Relaxed crystal structures

SrGa12O19 (P63/mmc), relaxed in r2SCAN+rVV10:
{"group": "P6_3/mmc", "cell": {"a": 5.787, "c": 22.695}, "sites": [["Sr", "2c", "1/3", "2/3", 0.25], ["Ga", "2a", 0, 0, 0], ["Ga", "2b", 0, 0, 0.25], ["Ga", "4f", "1/3", "2/3", 0.5274], ["Ga", "4f", "1/3", "2/3", 0.6901], ["Ga", "12k", 0.1681, 0.3362, 0.1096], ["O", "4e", 0, 0, 0.1506], ["O", "4f", "1/3", "2/3", 0.0552], ["O", "6h", 0.8176, 0.6352, 0.25], ["O", "12k", 0.1553, 0.3106, 0.5527], ["O", "12k", 0.4955, 0.991, 0.1504]]}

SrAl12O19 (P63/mmc), relaxed in r2SCAN+rVV10:
{"group": "P6_3/mmc", "cell": {"a": 5.564, "c": 21.864}, "sites": [["Sr", "2c", "1/3", "2/3", 0.25], ["Al", "2a", 0, 0, 0], ["Al", "2b", 0, 0, 0.25], ["Al", "4f", "1/3", "2/3", 0.5285], ["Al", "4f", "1/3", "2/3", 0.6907], ["Al", "12k", 0.1681, 0.3362, 0.1089], ["O", "4e", 0, 0, 0.1499], ["O", "4f", "1/3", "2/3", 0.0543], ["O", "6h", 0.8183, 0.6366, 0.25], ["O", "12k", 0.1547, 0.3094, 0.5521], ["O", "12k", 0.4976, 0.9952, 0.1484]]}

BaGa12O19 (P63/mmc), relaxed in r2SCAN+rVV10:
{"group": "P6_3/mmc", "cell": {"a": 5.8, "c": 22.839}, "sites": [["Ba", "2c", "1/3", "2/3", 0.25], ["Ga", "2a", 0, 0, 0], ["Ga", "2b", 0, 0, 0.25], ["Ga", "4f", "1/3", "2/3", 0.5275], ["Ga", "4f", "1/3", "2/3", 0.6894], ["Ga", "12k", 0.1679, 0.3358, 0.1087], ["O", "4e", 0, 0, 0.1499], ["O", "4f", "1/3", "2/3", 0.0548], ["O", "6h", 0.8174, 0.6348, 0.25], ["O", "12k", 0.1551, 0.3102, 0.5522], ["O", "12k", 0.4974, 0.9948, 0.1484]]}

SrIn12O19 (P63/mmc), relaxed in r2SCAN+rVV10:
{"group": "P6_3/mmc", "cell": {"a": 6.395, "c": 24.417}, "sites": [["Sr", "2c", "1/3", "2/3", 0.25], ["In", "2a", 0, 0, 0], ["In", "2b", 0, 0, 0.25], ["In", "4f", "1/3", "2/3", 0.529], ["In", "4f", "1/3", "2/3", 0.6905], ["In", "12k", 0.1679, 0.3358, 0.1109], ["O", "4e", 0, 0, 0.1534], ["O", "4f", "1/3", "2/3", 0.0562], ["O", "6h", 0.8157, 0.6314, 0.25], ["O", "12k", 0.1537, 0.3074, 0.5544], ["O", "12k", 0.4921, 0.9842, 0.1536]]}

CaAl12O19 (P63/mmc), relaxed in r2SCAN+rVV10:
{"group": "P6_3/mmc", "cell": {"a": 5.554, "c": 21.764}, "sites": [["Ca", "2c", "1/3", "2/3", 0.25], ["Al", "2a", 0, 0, 0], ["Al", "2b", 0, 0, 0.25], ["Al", "4f", "1/3", "2/3", 0.5284], ["Al", "4f", "1/3", "2/3", 0.6912], ["Al", "12k", 0.1682, 0.3364, 0.1096], ["O", "4e", 0, 0, 0.1504], ["O", "4f", "1/3", "2/3", 0.0546], ["O", "6h", 0.8183, 0.6366, 0.25], ["O", "12k", 0.1549, 0.3098, 0.5524], ["O", "12k", 0.4966, 0.9932, 0.1495]]}

CdAl12O19 (P63/mmc), relaxed in r2SCAN+rVV10:
{"group": "P6_3/mmc", "cell": {"a": 5.554, "c": 21.721}, "sites": [["Cd", "2c", "1/3", "2/3", 0.25], ["Al", "2a", 0, 0, 0], ["Al", "2b", 0, 0, 0.25], ["Al", "4f", "1/3", "2/3", 0.5284], ["Al", "4f", "1/3", "2/3", 0.6915], ["Al", "12k", 0.1682, 0.3364, 0.1098], ["O", "4e", 0, 0, 0.1507], ["O", "4f", "1/3", "2/3", 0.0547], ["O", "6h", 0.8181, 0.6362, 0.25], ["O", "12k", 0.1549, 0.3098, 0.5525], ["O", "12k", 0.4968, 0.9936, 0.1496]]}
